Relaxed point defects in Ti2NbB4 (Imm2)

Each is one defect in a periodic cell, named by the atoms that it adds and removes. Nearby atoms may have rearranged, and its site needn't be the most stable one. Unless it was free, the lattice is the bulk crystal's, which may come from another functional.

Cu in place of one Ti atom (B60CuNb15Ti29), relaxed in r2SCAN:
105
Lattice="-9.825 0 0 4.9125 -7.6513 -6.9374 -4.9125 -7.6513 6.9374" pbc="T T T"
B -3.285 -7.651 -6.067
B 0 -7.651 -6.063
B 3.285 -7.651 -6.067
B -3.279 -9.183 -5.127
B 0 -9.183 -5.124
B 3.279 -9.183 -5.127
B -3.279 -6.119 -5.127
B 0 -6.119 -5.124
B 3.279 -6.119 -5.127
Nb -4.913 -7.651 -4.348
Nb -1.638 -7.651 -4.348
Nb 1.638 -7.651 -4.348
Ti 0 -12.261 -2.552
Ti 0 -3.042 -2.552
Ti -6.556 -12.25 -2.541
Ti -3.269 -12.25 -2.541
Ti -6.554 -9.187 -2.546
Ti -3.271 -9.187 -2.546
Ti 0 -9.177 -2.543
Ti -6.554 -6.116 -2.546
Ti -3.271 -6.116 -2.546
Ti 0 -6.125 -2.543
Ti -6.556 -3.052 -2.541
Ti -3.269 -3.052 -2.541
B -8.193 -10.717 -1.803
B -4.913 -10.714 -1.808
B -1.632 -10.717 -1.803
B -8.188 -7.651 -1.803
B -4.913 -7.651 -1.811
B -1.637 -7.651 -1.803
B -8.193 -4.586 -1.803
B -4.913 -4.589 -1.808
B -1.632 -4.586 -1.803
B -8.194 -12.247 -0.883
B -4.913 -12.242 -0.883
B -1.631 -12.247 -0.883
B -8.187 -9.186 -0.884
B -4.913 -9.188 -0.902
B -1.638 -9.186 -0.884
B -8.187 -6.117 -0.884
B -4.913 -6.114 -0.902
B -1.638 -6.117 -0.884
B -8.194 -3.056 -0.883
B -4.913 -3.06 -0.883
B -1.631 -3.056 -0.883
Ti -9.825 -13.77 0.004
Ti -6.559 -13.776 -0.005
Ti -3.266 -13.776 -0.005
Ti -6.549 -10.705 0.005
Ti -3.276 -10.705 0.005
Ti 0 -10.712 -0.002
Ti -9.825 -7.651 0.002
Ti -6.55 -7.651 -0.022
Ti -3.275 -7.651 -0.022
Ti -6.549 -4.598 0.005
Ti -3.276 -4.598 0.005
Ti 0 -4.591 -0.002
Ti -9.825 -1.533 0.004
Ti -6.559 -1.527 -0.005
Ti -3.266 -1.527 -0.005
B -4.913 -9.185 0.849
B -4.913 -6.117 0.849
B -8.19 -12.241 0.87
B -4.913 -12.236 0.872
B -1.635 -12.241 0.87
B -8.178 -9.18 0.877
B -1.647 -9.18 0.877
B -8.178 -6.122 0.877
B -1.647 -6.122 0.877
B -8.19 -3.062 0.87
B -4.913 -3.066 0.872
B -1.635 -3.062 0.87
B -4.913 -7.651 1.69
B -8.185 -10.707 1.813
B -4.913 -10.704 1.819
B -1.64 -10.707 1.813
B -8.186 -7.651 1.808
B -1.639 -7.651 1.808
B -8.185 -4.596 1.813
B -4.913 -4.599 1.819
B -1.64 -4.596 1.813
Nb -9.825 -12.231 2.596
Nb -6.55 -12.237 2.589
Nb -3.275 -12.237 2.589
Nb -9.825 -9.178 2.591
Nb -6.536 -9.158 2.595
Nb -3.289 -9.158 2.595
Nb -9.825 -6.125 2.591
Nb -6.536 -6.145 2.595
Nb -3.289 -6.145 2.595
Nb -9.825 -3.071 2.596
Nb -6.55 -3.066 2.589
Nb -3.275 -3.066 2.589
Ti -11.452 -7.651 4.396
Ti -8.198 -7.651 4.396
Cu -4.913 -7.651 4.533
B -13.075 -9.191 5.142
B -9.825 -9.18 5.139
B -6.575 -9.191 5.142
B -13.075 -6.111 5.142
B -9.825 -6.123 5.139
B -6.575 -6.111 5.142
B -13.091 -7.651 6.054
B -9.825 -7.651 6.057
B -6.559 -7.651 6.054

Cu in place of one Nb atom (B60CuNb14Ti30), relaxed in r2SCAN:
105
Lattice="-9.825 0 0 4.9125 -7.6513 -6.9374 -4.9125 -7.6513 6.9374" pbc="T T T"
B -3.277 -7.651 -6.062
B 0 -7.651 -6.069
B 3.277 -7.651 -6.062
B -3.269 -9.179 -5.139
B 0 -9.18 -5.128
B 3.269 -9.179 -5.139
B -3.269 -6.124 -5.139
B 0 -6.123 -5.128
B 3.269 -6.124 -5.139
Cu -4.913 -7.651 -4.44
Nb -1.63 -7.651 -4.349
Nb 1.63 -7.651 -4.349
Ti -6.547 -12.237 -2.539
Ti -3.278 -12.237 -2.539
Ti 0 -12.232 -2.55
Ti -6.535 -9.165 -2.542
Ti -3.29 -9.165 -2.542
Ti 0 -9.179 -2.54
Ti -6.535 -6.138 -2.542
Ti -3.29 -6.138 -2.542
Ti 0 -6.124 -2.54
Ti -6.547 -3.066 -2.539
Ti -3.278 -3.066 -2.539
Ti 0 -3.071 -2.55
B -8.189 -10.711 -1.802
B -4.913 -10.7 -1.812
B -1.636 -10.711 -1.802
B -8.183 -7.651 -1.81
B -1.642 -7.651 -1.81
B -8.189 -4.592 -1.802
B -4.913 -4.603 -1.812
B -1.636 -4.592 -1.802
B -4.913 -7.651 -1.708
B -8.191 -12.243 -0.883
B -4.913 -12.238 -0.885
B -1.634 -12.243 -0.883
B -8.178 -9.181 -0.89
B -4.913 -9.183 -0.868
B -1.647 -9.181 -0.89
B -8.178 -6.122 -0.89
B -4.913 -6.12 -0.868
B -1.647 -6.122 -0.89
B -8.191 -3.059 -0.883
B -4.913 -3.065 -0.885
B -1.634 -3.059 -0.883
Ti -6.558 -13.776 0
Ti -3.267 -13.776 0
Ti 0 -13.772 -0.002
Ti -6.55 -10.706 -0.007
Ti -3.275 -10.706 -0.007
Ti 0 -10.715 0.001
Ti -6.543 -7.651 0.005
Ti -3.282 -7.651 0.005
Ti 0 -7.651 -0.003
Ti -6.55 -4.597 -0.007
Ti -3.275 -4.597 -0.007
Ti 0 -4.588 0.001
Ti -6.558 -1.526 0
Ti -3.267 -1.526 0
Ti 0 -1.531 -0.002
B -8.192 -12.249 0.87
B -4.913 -12.242 0.871
B -1.633 -12.249 0.87
B -8.186 -9.186 0.871
B -4.913 -9.187 0.885
B -1.639 -9.186 0.871
B -8.186 -6.117 0.871
B -4.913 -6.116 0.885
B -1.639 -6.117 0.871
B -8.192 -3.054 0.87
B -4.913 -3.061 0.871
B -1.633 -3.054 0.87
B -8.199 -10.721 1.815
B -4.913 -10.714 1.816
B -1.627 -10.721 1.815
B -8.185 -7.651 1.812
B -4.913 -7.651 1.819
B -1.64 -7.651 1.812
B -8.199 -4.582 1.815
B -4.913 -4.589 1.816
B -1.627 -4.582 1.815
Nb -9.825 -12.275 2.594
Nb -6.559 -12.256 2.585
Nb -3.266 -12.256 2.585
Nb -9.825 -9.174 2.589
Nb -6.553 -9.189 2.591
Nb -3.272 -9.189 2.591
Nb -9.825 -6.128 2.589
Nb -6.553 -6.114 2.591
Nb -3.272 -6.114 2.591
Nb -9.825 -3.028 2.594
Nb -6.559 -3.047 2.585
Nb -3.266 -3.047 2.585
Ti -11.462 -7.651 4.395
Ti -8.188 -7.651 4.395
Ti -4.913 -7.651 4.394
B -13.103 -9.181 5.137
B -9.825 -9.185 5.133
B -6.547 -9.181 5.137
B -13.103 -6.121 5.137
B -9.825 -6.117 5.133
B -6.547 -6.121 5.137
B -9.825 -7.651 6.05
B -13.109 -7.651 6.055
B -6.541 -7.651 6.055

Cu in place of one B atom (B59CuNb15Ti30), relaxed in r2SCAN:
105
Lattice="-9.825 0 0 4.9125 -7.6513 -6.9374 -4.9125 -7.6513 6.9374" pbc="T T T"
B -3.261 -7.651 -6.08
B 0 -7.651 -6.065
B 3.261 -7.651 -6.08
B -3.272 -9.182 -5.133
B 0 -9.18 -5.124
B 3.272 -9.182 -5.133
B -3.272 -6.121 -5.133
B 0 -6.123 -5.124
B 3.272 -6.121 -5.133
Nb -4.913 -7.651 -4.432
Nb -1.635 -7.651 -4.35
Nb 1.635 -7.651 -4.35
Ti -6.593 -9.245 -2.566
Ti -3.232 -9.245 -2.566
Ti -6.593 -6.058 -2.566
Ti -3.232 -6.058 -2.566
Ti -6.55 -12.254 -2.538
Ti -3.275 -12.254 -2.538
Ti 0 -12.252 -2.534
Ti 0 -9.182 -2.538
Ti 0 -6.121 -2.538
Ti 0 -3.051 -2.534
Ti -6.55 -3.048 -2.538
Ti -3.275 -3.048 -2.538
Cu -4.913 -7.651 -1.888
B -4.913 -10.754 -1.798
B -8.198 -10.723 -1.793
B -1.627 -10.723 -1.793
B -8.179 -7.651 -1.8
B -1.646 -7.651 -1.8
B -8.198 -4.58 -1.793
B -1.627 -4.58 -1.793
B -4.913 -4.549 -1.798
B -4.913 -12.27 -0.882
B -8.189 -12.248 -0.883
B -1.636 -12.248 -0.883
B -8.188 -9.185 -0.882
B -1.637 -9.185 -0.882
B -8.188 -6.118 -0.882
B -1.637 -6.118 -0.882
B -8.189 -3.055 -0.883
B -1.636 -3.055 -0.883
B -4.913 -3.033 -0.882
B -4.913 -9.305 -0.832
B -4.913 -5.998 -0.832
Ti -6.546 -13.776 -0.004
Ti -3.279 -13.776 -0.004
Ti 0 -13.774 -0.013
Ti -6.55 -10.727 0.003
Ti -3.275 -10.727 0.003
Ti 0 -10.718 0
Ti -6.574 -7.651 0.033
Ti -3.251 -7.651 0.033
Ti 0 -7.651 -0.001
Ti -6.55 -4.575 0.003
Ti -3.275 -4.575 0.003
Ti 0 -4.584 0
Ti -6.546 -1.526 -0.004
Ti -3.279 -1.526 -0.004
Ti 0 -1.529 -0.013
B -8.185 -12.244 0.87
B -4.913 -12.249 0.874
B -1.64 -12.244 0.87
B -8.188 -9.185 0.873
B -4.913 -9.199 0.886
B -1.637 -9.185 0.873
B -8.188 -6.118 0.873
B -4.913 -6.103 0.886
B -1.637 -6.118 0.873
B -8.185 -3.059 0.87
B -4.913 -3.053 0.874
B -1.64 -3.059 0.87
B -8.186 -10.711 1.811
B -4.913 -10.719 1.832
B -1.639 -10.711 1.811
B -8.19 -7.651 1.809
B -4.913 -7.651 1.801
B -1.635 -7.651 1.809
B -8.186 -4.592 1.811
B -4.913 -4.584 1.832
B -1.639 -4.592 1.811
Nb -9.825 -12.236 2.582
Nb -6.548 -12.239 2.589
Nb -3.277 -12.239 2.589
Nb -9.825 -9.183 2.588
Nb -6.55 -9.182 2.592
Nb -3.275 -9.182 2.592
Nb -9.825 -6.12 2.588
Nb -6.55 -6.121 2.592
Nb -3.275 -6.121 2.592
Nb -9.825 -3.067 2.582
Nb -6.548 -3.063 2.589
Nb -3.277 -3.063 2.589
Ti -11.462 -7.651 4.397
Ti -8.188 -7.651 4.397
Ti -4.913 -7.651 4.398
B -13.1 -9.179 5.134
B -9.825 -9.17 5.137
B -6.551 -9.179 5.134
B -13.1 -6.124 5.134
B -9.825 -6.133 5.137
B -6.551 -6.124 5.134
B -13.096 -7.651 6.048
B -6.554 -7.651 6.048
B -9.825 -7.651 6.054
